Relaxed surfaces of Sc2MgO (P63/mmc)

Miller indices refer to the conventional cell with roughly a = 3.2 Å, c = 15.3 Å. A slab's termination, or an adsorbate's site, needn't be the most stable one. Unless it was free, the lattice is the bulk crystal's, which may come from another functional.

A (10-13) slab (20 Mg, 20 O and 40 Sc atoms), relaxed in r2SCAN+rVV10:
80
Lattice="3.2262 0 0 0 34.9226 0 0 0 27.1551" pbc="T T F"
O 0 34.722 7.732
Mg 1.613 3.869 8.548
Sc 0 32.887 8.537
Sc 1.613 0.624 8.593
O 1.613 8.126 8.61
Sc 0 9.515 8.561
Sc 1.613 15.449 8.563
Mg 0 21.292 8.564
O 0 25.561 8.613
Sc 1.613 26.95 8.554
Sc 0 17.985 8.853
Mg 0 29.747 8.881
Sc 0 6.622 8.995
Mg 1.613 12.282 8.955
Sc 1.613 24.051 8.995
O 1.613 33.636 9.8
O 0 16.066 9.984
Mg 0 2.446 10.862
Sc 1.613 8.247 10.917
Mg 1.613 19.897 10.92
Sc 0 25.698 10.915
Sc 1.613 31.631 10.914
Sc 0 14.129 10.989
O 0 6.711 11.184
O 1.613 24.163 11.18
Sc 1.613 5.237 11.337
Sc 1.613 16.714 11.286
Sc 0 22.675 11.338
Mg 1.613 28.433 11.343
Sc 0 34.182 11.265
Mg 0 10.946 11.384
O 0 32.259 12.338
O 1.613 14.759 12.376
Mg 1.613 1.135 13.32
Mg 0 18.581 13.344
Sc 1.613 24.343 13.348
Sc 0 6.888 13.355
Sc 0 30.315 13.377
Sc 1.613 12.798 13.455
O 1.613 5.378 13.578
O 0 22.839 13.578
Sc 1.613 32.88 13.7
Sc 0 3.867 13.8
Mg 1.613 9.621 13.835
Sc 0 15.363 13.778
Sc 1.613 21.335 13.807
Mg 0 27.097 13.811
O 0 13.419 14.817
O 1.613 30.92 14.779
Sc 1.613 5.519 15.818
Mg 1.613 17.245 15.812
Sc 0 23.003 15.817
Mg 0 34.732 15.771
Sc 0 11.496 15.89
Sc 1.613 28.964 15.869
O 0 4.044 15.971
O 1.613 21.515 15.975
Sc 1.613 2.509 16.238
Sc 1.613 14.047 16.241
Sc 0 19.98 16.241
Mg 1.613 25.781 16.236
Sc 0 31.55 16.166
Mg 0 8.31 16.293
O 0 29.612 17.171
O 1.613 12.042 17.355
Sc 0 4.133 18.16
Sc 1.613 21.627 18.16
Mg 1.613 33.396 18.2
Mg 0 15.931 18.274
Sc 0 27.693 18.303
O 1.613 2.629 18.545
O 0 20.117 18.542
Sc 0 1.24 18.594
Mg 1.613 6.886 18.607
Sc 1.613 10.132 18.562
Sc 0 12.791 18.618
Sc 1.613 18.728 18.601
Mg 0 24.386 18.591
Sc 1.613 30.229 18.592
O 0 10.956 19.423

A (10-10) slab (8 Mg, 8 O and 16 Sc atoms), relaxed in r2SCAN+rVV10:
32
Lattice="3.2262 0 0 0 15.318 0 0 0 27.0072" pbc="T T F"
Mg 1.613 11.488 7.58
Sc 0 8.845 8.511
Sc 0 14.132 8.511
O 1.613 0.018 9.232
O 1.613 7.641 9.232
Sc 0 1.154 10.284
Sc 0 6.505 10.284
Mg 0 11.488 10.273
Mg 1.613 3.829 11.17
Sc 1.613 8.883 11.171
Sc 1.613 14.094 11.171
O 0 0.012 12.146
O 0 7.647 12.146
Sc 1.613 1.213 13.01
Sc 1.613 6.446 13.01
Mg 1.613 11.488 13.055
Mg 0 3.829 13.952
Sc 0 8.872 13.997
Sc 0 14.105 13.997
O 1.613 7.671 14.861
O 1.613 15.306 14.861
Sc 0 1.224 15.836
Sc 0 6.435 15.836
Mg 0 11.488 15.837
Mg 1.613 3.829 16.734
Sc 1.613 8.813 16.723
Sc 1.613 14.164 16.723
O 0 7.677 17.775
O 0 15.3 17.775
Sc 1.613 1.186 18.496
Sc 1.613 6.473 18.496
Mg 0 3.829 19.428

A (0001) slab (2 Mg, 2 O and 4 Sc atoms), relaxed in r2SCAN+rVV10 with the first 3 atoms held:
8
Lattice="3.2262 0 0 -1.6131 2.794 0 0 0 27.5909" pbc="T T F"
O 0 0 11.279
Sc 1.613 0.931 12.482
Mg 0 1.863 15.109
Mg 1.613 0.931 7.494
Sc 0 1.863 10.035
Sc 1.613 0.931 17.734
O 0 0 18.898
Sc 0 1.863 20.175

A (10-14) slab (10 Mg, 10 O and 20 Sc atoms), relaxed in r2SCAN+rVV10:
40
Lattice="3.2262 0 0 0 18.9616 0 0 0 25.5205" pbc="T T F"
Mg 1.613 3.557 7.549
Sc 1.613 0.156 7.583
O 1.613 7.864 8.137
Sc 0 6.302 8.327
Sc 0 9.255 8.268
O 1.613 17.338 8.568
Mg 1.613 12.082 8.947
Sc 1.613 15.317 9.104
Mg 0 1.954 9.778
Sc 0 17.817 9.877
Sc 1.613 7.689 10.434
Sc 1.613 4.637 10.491
O 0 6.134 10.519
O 0 15.731 10.528
Mg 0 10.387 11.185
Sc 0 13.628 11.253
Mg 1.613 0.386 12.104
Sc 1.613 16.075 12.063
Sc 0 6.053 12.697
Sc 0 3.028 12.824
O 1.613 4.541 12.76
O 1.613 14.021 12.76
Mg 1.613 8.695 13.416
Sc 1.613 11.967 13.458
Sc 0 14.415 14.267
Mg 0 17.656 14.335
O 0 2.947 15.001
Sc 1.613 4.444 15.029
O 0 12.312 14.993
Sc 1.613 1.392 15.086
Sc 0 10.226 15.644
Mg 0 7.127 15.743
Sc 1.613 12.726 16.417
Mg 1.613 15.961 16.573
O 1.613 10.705 16.952
Sc 0 2.779 17.194
Sc 0 18.788 17.252
O 1.613 1.217 17.384
Sc 1.613 8.925 17.937
Mg 1.613 5.524 17.971

A (10-13) slab (10 Mg, 10 O and 20 Sc atoms), relaxed in r2SCAN+rVV10 with the first 16 atoms held:
40
Lattice="3.2262 0 0 1.6131 17.4613 0 0 0 26.1694" pbc="T T F"
O 1.613 12.097 11.366
Sc 3.226 4.197 12.352
Sc 1.613 10.148 12.423
Mg 3.226 15.903 12.388
O 1.613 2.695 12.592
Sc 3.226 1.193 12.832
Mg 1.613 6.949 12.796
Sc 3.226 12.704 12.761
O 3.226 10.755 13.817
Sc 1.613 2.856 14.803
Mg 1.613 14.562 14.839
Sc 3.226 8.806 14.874
O 3.226 1.354 15.043
Mg 3.226 5.608 15.247
Sc 1.613 11.363 15.212
Sc 3.226 17.314 15.283
Mg 1.613 1.155 7.574
O 1.613 5.423 7.607
Sc 3.226 6.815 7.557
Sc 1.613 12.784 7.554
Sc 3.226 15.32 7.844
Mg 1.613 9.603 7.946
Sc 3.226 3.913 7.995
O 3.226 13.404 8.975
Sc 1.613 5.553 9.91
Mg 1.613 17.219 9.94
Sc 3.226 11.465 9.975
O 3.226 4.016 10.18
Sc 1.613 2.532 10.349
Sc 1.613 14.052 10.279
Mg 3.226 8.272 10.365
O 1.613 9.358 16.329
Sc 3.226 1.48 17.204
Mg 3.226 13.241 17.276
Sc 1.613 7.447 17.536
Mg 1.613 4.225 17.602
Sc 3.226 10.106 17.6
Sc 1.613 16.039 17.641
O 3.226 17.436 17.583
O 3.226 8.271 18.399

A (30-31) slab (24 Mg, 24 O and 48 Sc atoms), relaxed in r2SCAN+rVV10 with the first 43 atoms held:
96
Lattice="3.2262 0 0 1.6131 46.0388 0 0 0 28.3793" pbc="T T F"
Sc 3.226 36.798 11.793
O 3.226 7.306 11.866
Sc 1.613 23.852 11.939
Mg 3.226 41.821 12.098
O 3.226 14.951 12.33
Sc 1.613 29.097 12.257
Sc 1.613 0.805 12.403
Mg 1.613 34.119 12.563
Sc 1.613 6.049 12.722
O 3.226 22.596 12.795
Sc 1.613 39.142 12.868
Mg 1.613 11.072 13.028
Sc 1.613 44.387 13.187
Sc 1.613 16.094 13.333
O 3.226 30.24 13.26
Mg 3.226 3.37 13.492
Sc 1.613 21.339 13.652
O 3.226 37.885 13.725
Sc 3.226 8.393 13.798
Mg 1.613 26.361 13.957
Sc 3.226 13.637 14.117
O 3.226 45.53 14.19
Sc 1.613 31.384 14.263
Mg 3.226 18.66 14.422
Sc 1.613 36.629 14.581
O 1.613 7.136 14.654
Sc 3.226 23.683 14.727
Mg 1.613 41.651 14.887
Sc 3.226 28.927 15.046
O 1.613 14.781 15.119
Sc 3.226 0.635 15.192
Mg 3.226 33.95 15.352
Sc 3.226 5.88 15.511
O 1.613 22.426 15.584
Sc 3.226 38.972 15.657
Mg 3.226 10.902 15.816
O 1.613 30.071 16.049
Sc 3.226 44.217 15.976
Sc 3.226 15.925 16.122
Mg 1.613 3.201 16.281
Sc 3.226 21.169 16.441
O 1.613 37.716 16.514
Sc 1.613 8.223 16.587
Mg 1.613 11.403 7.575
Sc 1.613 44.739 7.818
Sc 3.226 8.7 8.336
Mg 1.613 26.69 8.514
O 3.226 45.916 8.541
Sc 3.226 13.993 8.658
O 1.613 7.456 8.996
Sc 3.226 23.986 9.27
Mg 1.613 41.959 9.335
O 1.613 15.148 9.465
Sc 3.226 29.283 9.592
Sc 3.226 0.946 9.667
O 1.613 22.739 9.924
Sc 3.226 6.255 9.974
Sc 3.226 39.27 10.184
Mg 3.226 11.24 10.256
O 1.613 30.442 10.39
Sc 3.226 44.537 10.396
Sc 3.226 16.223 10.581
Mg 1.613 3.543 10.727
O 1.613 38.026 10.839
Sc 3.226 21.535 10.902
Sc 1.613 8.587 11.002
Mg 3.226 26.529 11.199
Sc 1.613 13.783 11.318
O 1.613 45.721 11.437
Sc 3.226 31.519 11.507
Mg 1.613 18.825 11.651
Mg 3.226 26.194 16.727
Sc 1.613 13.502 16.873
O 1.613 45.404 17.01
Sc 3.226 31.235 17.063
Mg 1.613 18.493 17.18
Sc 3.226 36.426 17.373
O 3.226 7.002 17.535
Sc 1.613 23.487 17.478
Mg 3.226 41.394 17.608
Sc 1.613 28.793 17.796
Sc 1.613 0.461 17.872
O 3.226 14.579 17.988
Mg 1.613 33.772 18.122
Sc 1.613 5.75 18.187
Sc 1.613 38.744 18.416
O 3.226 22.282 18.455
Sc 1.613 15.738 18.787
O 3.226 29.866 18.914
Mg 3.226 3.052 18.966
Sc 1.613 21.036 19.109
O 3.226 37.546 19.388
Sc 1.613 31.017 19.723
Mg 3.226 18.332 19.865
Sc 1.613 36.302 20.044
Mg 3.226 33.602 20.804

A (1 0 -1 10) slab (16 Mg, 16 O and 32 Sc atoms), relaxed in r2SCAN+rVV10:
64
Lattice="3.2262 0 0 0 31.8633 0 0 0 25.5154" pbc="T T F"
Sc 1.613 2.302 7.616
Sc 1.613 17.387 7.942
O 0 3.845 8.023
Mg 0 11.885 8.007
Sc 1.613 21.486 8.171
O 1.613 19.452 8.331
Mg 0 27.263 8.388
Sc 1.613 5.033 8.718
Sc 0 31.67 8.732
Mg 1.613 9.402 9.219
Sc 0 14.931 9.156
O 1.613 1.189 9.459
O 0 17.192 9.462
Mg 1.613 24.695 9.561
Sc 0 19.355 9.706
Sc 0 2.64 10.032
Sc 1.613 29.253 10.158
Sc 1.613 12.444 10.536
Mg 0 7.102 10.615
O 1.613 14.673 10.748
O 0 30.637 10.789
Sc 1.613 16.842 10.938
Mg 0 22.258 10.922
Sc 1.613 0.156 11.348
Sc 0 26.791 11.453
Mg 1.613 4.729 11.871
Sc 0 10.05 11.903
O 0 12.255 12.086
O 1.613 28.196 12.106
Sc 0 14.445 12.232
Mg 1.613 19.824 12.376
Sc 0 29.596 12.748
Sc 1.613 24.345 12.768
Mg 0 2.253 13.14
Sc 1.613 7.632 13.283
O 1.613 9.822 13.429
O 0 25.745 13.409
Sc 1.613 12.028 13.612
Mg 0 17.348 13.645
Sc 1.613 27.15 14.062
Sc 0 21.922 14.167
Sc 0 5.236 14.577
Mg 1.613 31.683 14.593
O 1.613 23.304 14.726
O 0 7.405 14.767
Mg 1.613 14.976 14.9
Sc 0 9.633 14.98
Sc 0 24.689 15.358
Sc 1.613 19.438 15.483
Sc 1.613 2.723 15.809
Mg 0 29.246 15.955
O 1.613 4.886 16.054
O 0 20.888 16.057
Mg 0 12.676 16.296
Sc 1.613 7.147 16.359
Sc 0 17.045 16.797
Sc 1.613 22.271 16.783
Mg 1.613 26.678 17.127
O 0 2.626 17.184
Sc 0 0.592 17.344
Mg 1.613 10.193 17.508
O 1.613 18.233 17.493
Sc 0 4.69 17.574
Sc 0 19.776 17.899

A (10-12) slab (8 Mg, 8 O and 16 Sc atoms), relaxed in r2SCAN+rVV10 with the first 12 atoms held:
32
Lattice="3.2262 0 0 0 16.3054 0 0 0 24.575" pbc="T T F"
O 0 5.28 10.538
O 1.613 13.433 10.538
Mg 0 1.044 10.975
Sc 1.613 3.831 11.001
Sc 0 14.243 11.825
Sc 1.613 11.665 11.875
Sc 0 5.771 12.7
Mg 1.613 8.559 12.725
O 1.613 4.323 13.162
O 0 12.475 13.162
Mg 1.613 0.087 13.6
Sc 0 2.874 13.625
Sc 0 7.576 7.515
Mg 1.613 10.267 7.645
O 1.613 6.209 7.812
O 0 14.313 8.325
Mg 1.613 2.061 8.442
Sc 0 4.81 8.428
Sc 1.613 15.222 9.044
Sc 0 12.55 9.267
Sc 1.613 6.753 10.058
Mg 0 9.495 10.177
Sc 1.613 13.308 14.439
Sc 0 10.698 14.518
Sc 1.613 4.805 15.282
Mg 0 7.586 15.315
O 1.613 11.534 15.716
O 0 3.354 15.869
Sc 1.613 1.98 16.152
Mg 0 15.451 16.186
Sc 1.613 9.816 17.036
Sc 0 12.341 17.049

A (20-21) slab (16 Mg, 16 O and 32 Sc atoms), relaxed in r2SCAN+rVV10 with the first 28 atoms held:
64
Lattice="3.2262 0 0 1.6131 30.7631 0 0 0 27.8779" pbc="T T F"
Sc 1.613 28.889 11.624
Mg 1.613 10.849 11.849
O 3.226 22.375 11.965
Mg 3.226 3.137 12.081
Sc 1.613 15.86 12.306
Sc 3.226 8.148 12.538
O 3.226 30.002 12.66
Sc 1.613 21.093 12.783
Sc 3.226 13.381 13.015
Mg 1.613 26.104 13.24
O 1.613 6.866 13.356
Mg 3.226 18.392 13.472
Sc 3.226 0.352 13.697
Sc 3.226 23.403 13.929
O 1.613 14.493 14.052
Sc 3.226 5.584 14.174
Sc 3.226 28.635 14.406
Mg 3.226 10.595 14.631
O 1.613 22.121 14.747
Mg 1.613 2.883 14.863
Sc 3.226 15.606 15.088
Sc 1.613 7.894 15.32
O 1.613 29.748 15.443
Sc 3.226 20.839 15.565
Sc 1.613 13.127 15.797
Mg 3.226 25.85 16.022
O 3.226 6.612 16.138
Mg 1.613 18.138 16.254
Sc 3.226 13.896 7.658
Mg 1.613 26.605 7.804
O 1.613 15.05 8.417
Sc 3.226 23.882 8.481
Sc 3.226 29.163 8.963
Mg 3.226 11.072 9.091
O 1.613 22.617 9.102
Sc 3.226 16.084 9.575
O 1.613 30.294 9.799
Sc 1.613 8.359 9.859
Sc 3.226 21.386 10.041
Sc 1.613 13.616 10.23
O 3.226 7.105 10.482
Mg 3.226 26.368 10.481
Mg 1.613 18.65 10.712
Sc 1.613 0.571 10.948
Sc 1.613 23.685 11.142
O 3.226 14.767 11.306
Sc 1.613 5.868 11.431
Sc 1.613 0.119 16.491
Sc 1.613 23.121 16.672
O 3.226 14.283 16.866
Sc 1.613 5.297 16.958
Sc 1.613 28.421 17.152
Mg 1.613 10.256 17.343
Mg 3.226 2.622 17.628
O 3.226 21.889 17.615
Sc 1.613 15.351 17.762
Sc 3.226 7.582 18.071
Sc 1.613 20.627 18.236
O 3.226 29.459 18.302
Mg 3.226 17.907 18.933
O 1.613 6.356 19.007
Sc 1.613 30.586 19.145
Sc 3.226 5.094 19.625
Mg 1.613 2.373 20.304

A (10-18) slab (14 Mg, 14 O and 28 Sc atoms), relaxed in r2SCAN+rVV10:
56
Lattice="3.2262 0 0 0 27.0969 0 0 0 25.4296" pbc="T T F"
Mg 0 0.728 7.58
Sc 0 5.23 7.683
O 1.613 6.838 7.932
Sc 1.613 22.046 7.902
Sc 1.613 17.942 8.038
O 1.613 20.033 8.236
Sc 0 8.063 8.519
Mg 0 12.195 8.743
Mg 1.613 25.366 8.978
Sc 1.613 2.939 9.099
Sc 0 15.585 9.473
O 0 17.874 9.565
Sc 0 20.06 9.615
O 0 4.317 9.661
Sc 1.613 5.838 10.056
Mg 1.613 10.163 10.337
Sc 0 0.559 10.641
Mg 0 23.092 10.559
O 1.613 15.507 11.066
Sc 1.613 17.676 11.063
O 1.613 2.029 11.169
Sc 1.613 13.295 11.177
Sc 0 3.463 11.641
Mg 0 7.999 11.764
Mg 1.613 20.83 12.202
Sc 1.613 25.364 12.216
Sc 0 15.45 12.59
O 0 13.269 12.715
O 0 26.817 12.715
Sc 0 11.088 12.839
Sc 1.613 1.174 13.214
Mg 1.613 5.707 13.228
Mg 0 18.539 13.666
Sc 0 23.074 13.789
Sc 1.613 13.242 14.252
O 1.613 24.508 14.26
Sc 1.613 8.861 14.367
O 1.613 11.031 14.364
Sc 0 25.979 14.788
Mg 0 3.446 14.87
Mg 1.613 16.374 15.093
Sc 1.613 20.7 15.374
Sc 0 6.477 15.814
O 0 22.221 15.768
O 0 8.664 15.864
Sc 0 10.952 15.956
Sc 1.613 23.598 16.33
Mg 1.613 1.171 16.452
Mg 0 14.342 16.687
Sc 0 18.475 16.911
O 1.613 6.504 17.193
Sc 1.613 8.595 17.391
Sc 1.613 4.491 17.528
O 1.613 19.7 17.498
Sc 0 21.308 17.746
Mg 0 25.81 17.849

A (10-11) slab (8 Mg, 8 O and 16 Sc atoms), relaxed in r2SCAN+rVV10 with the first 13 atoms held:
32
Lattice="3.2262 0 0 1.6131 15.5707 0 0 0 26.7974" pbc="T T F"
O 3.226 14.067 11.331
Mg 1.613 10.132 11.56
Sc 3.226 7.381 12.004
Sc 1.613 15.082 12.463
O 1.613 6.031 12.705
Sc 3.226 12.55 12.947
Sc 3.226 4.681 13.405
Mg 1.613 1.929 13.85
O 1.613 13.565 14.079
Mg 3.226 9.631 14.308
Sc 1.613 6.879 14.753
Sc 3.226 14.581 15.211
O 3.226 5.529 15.454
Sc 3.226 13.529 7.642
O 1.613 14.61 8.507
Mg 3.226 10.588 8.824
Sc 1.613 7.824 9.354
Sc 3.226 15.541 9.748
O 3.226 6.52 9.866
Sc 1.613 13.019 10.184
Sc 1.613 5.204 10.7
Mg 3.226 2.425 11.118
Sc 1.613 12.062 15.724
Sc 1.613 4.146 16.155
Mg 3.226 1.416 16.57
O 3.226 13.111 16.879
Mg 1.613 9.055 16.978
Sc 3.226 6.327 17.462
Sc 1.613 14.1 17.86
O 1.613 5.024 18.288
Sc 3.226 3.715 18.796
Mg 1.613 0.964 19.233

A (30-32) slab (24 Mg, 24 O and 48 Sc atoms), relaxed in r2SCAN+rVV10 with the first 44 atoms held:
96
Lattice="3.2262 0 0 0 46.2925 0 0 0 28.4506" pbc="T T F"
Mg 0 2.902 11.755
Mg 1.613 10.618 11.755
Sc 1.613 28.656 12.073
Sc 0 36.372 12.073
O 0 22.134 12.218
O 1.613 45.281 12.218
Sc 0 7.897 12.363
Sc 1.613 15.613 12.363
Mg 1.613 33.651 12.68
Mg 0 41.367 12.68
Sc 0 13.113 12.997
Sc 1.613 20.828 12.997
O 1.613 6.591 13.142
O 0 29.737 13.142
Sc 0 0.069 13.287
Sc 1.613 38.646 13.287
Mg 0 18.108 13.604
Mg 1.613 25.824 13.604
Sc 0 5.285 13.922
Sc 1.613 43.862 13.922
O 1.613 14.194 14.067
O 0 37.34 14.067
Sc 0 23.103 14.212
Sc 1.613 30.819 14.212
Mg 1.613 2.565 14.529
Mg 0 10.28 14.529
Sc 0 28.319 14.846
Sc 1.613 36.034 14.846
O 1.613 21.797 14.991
O 0 44.943 14.991
Sc 1.613 7.56 15.136
Sc 0 15.275 15.136
Mg 0 33.314 15.453
Mg 1.613 41.03 15.453
Sc 1.613 12.776 15.771
Sc 0 20.491 15.771
O 0 6.254 15.916
O 1.613 29.4 15.916
Sc 0 38.309 16.061
Sc 1.613 46.025 16.061
Mg 1.613 17.771 16.378
Mg 0 25.486 16.378
Sc 1.613 4.948 16.695
Sc 0 43.525 16.695
Sc 0 13.788 7.658
Mg 1.613 26.488 8.185
O 1.613 14.919 8.451
Sc 1.613 44.524 8.567
Sc 0 23.746 8.781
Mg 0 10.922 9.006
O 1.613 22.463 9.363
Sc 0 29.01 9.421
O 0 45.655 9.367
Sc 0 15.918 9.64
Sc 1.613 8.189 9.69
Mg 1.613 41.659 9.922
Sc 1.613 13.432 10.221
O 0 6.917 10.277
Sc 0 21.204 10.265
O 1.613 30.116 10.291
Sc 1.613 0.365 10.549
Sc 0 38.934 10.615
Mg 1.613 18.449 10.853
Mg 0 26.171 10.855
Sc 0 44.167 11.135
Sc 1.613 5.651 11.187
O 1.613 37.652 11.195
O 0 14.551 11.331
Sc 1.613 23.469 11.434
Sc 0 31.121 11.472
O 1.613 37.015 16.809
O 0 13.899 16.874
Sc 1.613 22.738 16.946
Sc 0 30.502 16.998
Mg 1.613 9.866 17.228
Mg 0 2.225 17.268
Sc 1.613 28.024 17.586
Sc 0 35.671 17.614
Sc 1.613 14.94 17.801
O 1.613 44.647 17.798
Sc 0 7.18 17.879
O 0 21.479 17.851
Mg 1.613 32.975 18.203
Mg 0 40.61 18.151
Sc 1.613 20.199 18.434
Sc 0 45.687 18.723
O 1.613 5.926 18.782
O 0 29.027 18.766
Sc 1.613 37.915 18.789
Mg 0 17.46 19.049
Sc 0 4.646 19.358
Sc 1.613 30.13 19.64
O 0 36.665 19.696
Mg 1.613 1.913 19.945
Sc 1.613 35.386 20.269
Mg 0 32.646 20.87

A (10-11) slab (16 Mg, 16 O and 32 Sc atoms), relaxed in r2SCAN+rVV10:
64
Lattice="6.4524 0 0 1.6131 15.5707 0 0 0 25.8945" pbc="T T F"
Mg 3.235 11.486 7.838
Mg 6.443 11.487 7.835
O 6.453 0.152 7.89
Sc 1.613 8.766 8.225
Sc 4.839 8.785 8.231
Sc 1.61 1.055 8.613
Sc 4.842 1.054 8.611
O 3.229 7.467 8.746
O 6.449 7.468 8.747
Sc 1.613 14.03 8.989
Sc 4.839 14.011 9.145
Sc 1.616 6.171 9.588
Sc 4.837 6.17 9.58
Mg 6.451 3.44 10.041
Mg 3.228 3.459 10.025
O 3.167 15.065 10.158
O 6.512 15.065 10.157
Mg 1.612 11.14 10.466
Mg 4.84 11.111 10.491
Sc 3.225 8.387 10.851
Sc 6.454 8.381 10.853
Sc 3.226 0.506 11.3
Sc 6.452 0.521 11.377
O 1.612 7.004 11.606
O 4.84 7.006 11.599
Sc 3.249 13.554 11.812
Sc 6.429 13.555 11.813
Sc 3.228 5.681 12.262
Sc 6.451 5.668 12.27
Mg 1.618 2.927 12.72
Mg 4.834 2.926 12.722
O 1.614 14.585 12.923
O 4.839 14.551 12.972
Mg 3.221 10.639 13.175
Mg 6.458 10.639 13.173
Sc 1.611 7.884 13.632
Sc 4.841 7.897 13.625
Sc 1.59 0.012 14.082
Sc 4.862 0.011 14.082
O 3.227 6.562 14.288
O 6.452 6.559 14.296
Sc 4.84 13.045 14.518
Sc 1.613 13.059 14.594
Sc 1.615 5.179 15.043
Sc 4.838 5.184 15.041
Mg 3.227 2.426 15.428
Mg 6.452 2.454 15.404
O 3.285 14.071 15.737
O 6.393 14.071 15.737
Mg 1.611 10.106 15.869
Mg 4.841 10.126 15.853
Sc 3.223 7.394 16.306
Sc 6.455 7.395 16.314
Sc 1.613 15.125 16.749
Sc 4.84 15.106 16.906
O 1.61 6.098 17.149
O 4.842 6.097 17.148
Sc 3.229 12.511 17.282
Sc 6.449 12.511 17.283
Sc 3.227 4.8 17.67
Sc 6.452 4.78 17.663
O 4.839 13.413 18.005
Mg 1.605 2.079 18.057
Mg 4.848 2.079 18.06

A (20-23) slab (16 Mg, 16 O and 32 Sc atoms), relaxed in r2SCAN+rVV10 with the first 31 atoms held:
64
Lattice="3.2262 0 0 1.6131 31.7619 0 0 0 27.0076" pbc="T T F"
Mg 1.613 9.361 11.248
Sc 1.613 30.464 11.229
Sc 3.226 20.02 11.268
O 3.226 13.3 11.361
Sc 3.226 6.581 11.453
Mg 1.613 17.24 11.473
Sc 3.226 27.899 11.492
O 1.613 5.176 12.034
Sc 3.226 3.77 12.615
Sc 1.613 14.214 12.576
Mg 3.226 24.873 12.596
O 1.613 28.813 12.708
Mg 1.613 0.99 12.82
Sc 3.226 11.649 12.84
Sc 1.613 22.093 12.801
O 3.226 20.688 13.382
Mg 3.226 8.623 13.943
Sc 3.226 29.727 13.924
Sc 1.613 19.282 13.963
Sc 1.613 5.844 14.148
O 1.613 12.563 14.055
Mg 3.226 16.503 14.168
Sc 1.613 27.161 14.187
O 3.226 4.438 14.729
Sc 1.613 3.033 15.31
Sc 3.226 13.477 15.271
Mg 1.613 24.136 15.291
O 3.226 28.075 15.403
Mg 3.226 0.253 15.515
Sc 1.613 10.912 15.535
Sc 3.226 21.356 15.496
Sc 3.226 13.089 7.638
Mg 3.226 10.06 8.567
O 1.613 14.089 8.594
Sc 1.613 7.265 8.85
Sc 1.613 28.583 8.984
O 3.226 5.922 9.244
Sc 3.226 14.908 9.911
Mg 1.613 25.578 9.924
Sc 1.613 4.545 9.957
O 3.226 29.534 9.962
Sc 1.613 12.359 10.128
Mg 3.226 1.799 10.209
Sc 3.226 22.771 10.202
O 1.613 21.418 10.587
O 1.613 19.966 16.047
Mg 1.613 7.823 16.556
Sc 3.226 18.517 16.647
Sc 1.613 29.035 16.62
Sc 3.226 5.075 16.804
O 3.226 11.859 16.789
Mg 1.613 15.756 16.826
Sc 3.226 26.455 16.921
O 1.613 3.7 17.518
Sc 3.226 2.359 17.915
Sc 1.613 12.752 17.857
Mg 3.226 23.333 17.896
Sc 1.613 20.57 18.134
O 1.613 27.395 18.162
Mg 3.226 31.34 18.189
O 3.226 19.202 18.851
Sc 3.226 28.358 19.136
Sc 1.613 17.854 19.234
Mg 3.226 15.065 19.429

A (10-12) slab (8 Mg, 8 O and 16 Sc atoms), relaxed in r2SCAN+rVV10:
32
Lattice="3.2262 0 0 0 16.3054 0 0 0 25.3483" pbc="T T F"
Sc 0 12.457 7.617
Sc 1.613 6.659 8.379
Mg 0 9.431 8.353
O 0 5.295 8.661
O 1.613 13.35 8.651
Mg 0 1.099 9.24
Sc 1.613 3.867 9.261
Sc 0 14.197 9.959
Sc 1.613 11.604 10.078
Sc 0 5.797 10.911
Mg 1.613 8.54 10.975
O 1.613 4.312 11.401
O 0 12.469 11.379
Mg 1.613 0.063 11.755
Sc 0 2.88 11.801
Sc 1.613 13.298 12.613
Sc 0 10.695 12.735
Sc 1.613 4.808 13.547
Mg 0 7.624 13.593
O 0 3.376 13.948
O 1.613 11.524 13.969
Sc 1.613 1.891 14.438
Mg 0 15.453 14.373
Sc 0 12.389 15.27
Sc 1.613 9.796 15.389
Sc 0 3.821 16.087
Mg 1.613 6.589 16.108
O 1.613 2.393 16.687
O 0 10.643 16.697
Sc 0 1.029 16.97
Mg 1.613 14.562 16.995
Sc 1.613 11.536 17.731

A (11-20) slab (14 Mg, 14 O and 28 Sc atoms), relaxed in r2SCAN+rVV10:
56
Lattice="5.5879 0 0 0 15.318 0 0 0 24.5786" pbc="T T F"
Sc 1.656 1.141 7.454
Mg 3.681 3.829 7.549
Sc 1.656 6.518 7.454
Sc 3.932 8.8 7.454
Mg 1.907 11.488 7.549
Sc 3.932 14.177 7.454
O 0 0 7.668
O 0 7.659 7.668
O 2.794 0 8.953
O 2.794 7.659 8.953
Sc 4.637 1.252 9.134
Mg 0.941 3.829 9.059
Sc 4.637 6.407 9.134
Sc 0.951 8.911 9.134
Mg 4.646 11.488 9.059
Sc 0.951 14.066 9.134
O 0 0 10.692
Sc 1.878 1.204 10.657
Mg 3.697 3.829 10.727
Sc 1.878 6.455 10.657
O 0 7.659 10.692
Sc 3.71 8.863 10.657
Mg 1.891 11.488 10.727
Sc 3.71 14.113 10.657
O 2.794 0 12.289
Sc 4.629 1.19 12.289
Mg 0.889 3.829 12.289
Sc 4.629 6.469 12.289
O 2.794 7.659 12.289
Sc 0.959 8.849 12.289
Mg 4.698 11.488 12.289
Sc 0.959 14.128 12.289
O 0 0 13.887
Sc 1.878 1.204 13.922
Mg 3.697 3.829 13.851
Sc 1.878 6.455 13.922
O 0 7.659 13.887
Sc 3.71 8.863 13.922
Mg 1.891 11.488 13.851
Sc 3.71 14.113 13.922
Sc 4.637 1.252 15.445
Sc 4.637 6.407 15.445
Sc 0.951 8.911 15.445
Sc 0.951 14.066 15.445
Mg 0.941 3.829 15.519
Mg 4.646 11.488 15.519
O 2.794 0 15.626
O 2.794 7.659 15.626
O 0 0 16.911
O 0 7.659 16.911
Mg 3.681 3.829 17.03
Mg 1.907 11.488 17.03
Sc 1.656 1.141 17.125
Sc 1.656 6.518 17.125
Sc 3.932 8.8 17.125
Sc 3.932 14.177 17.125
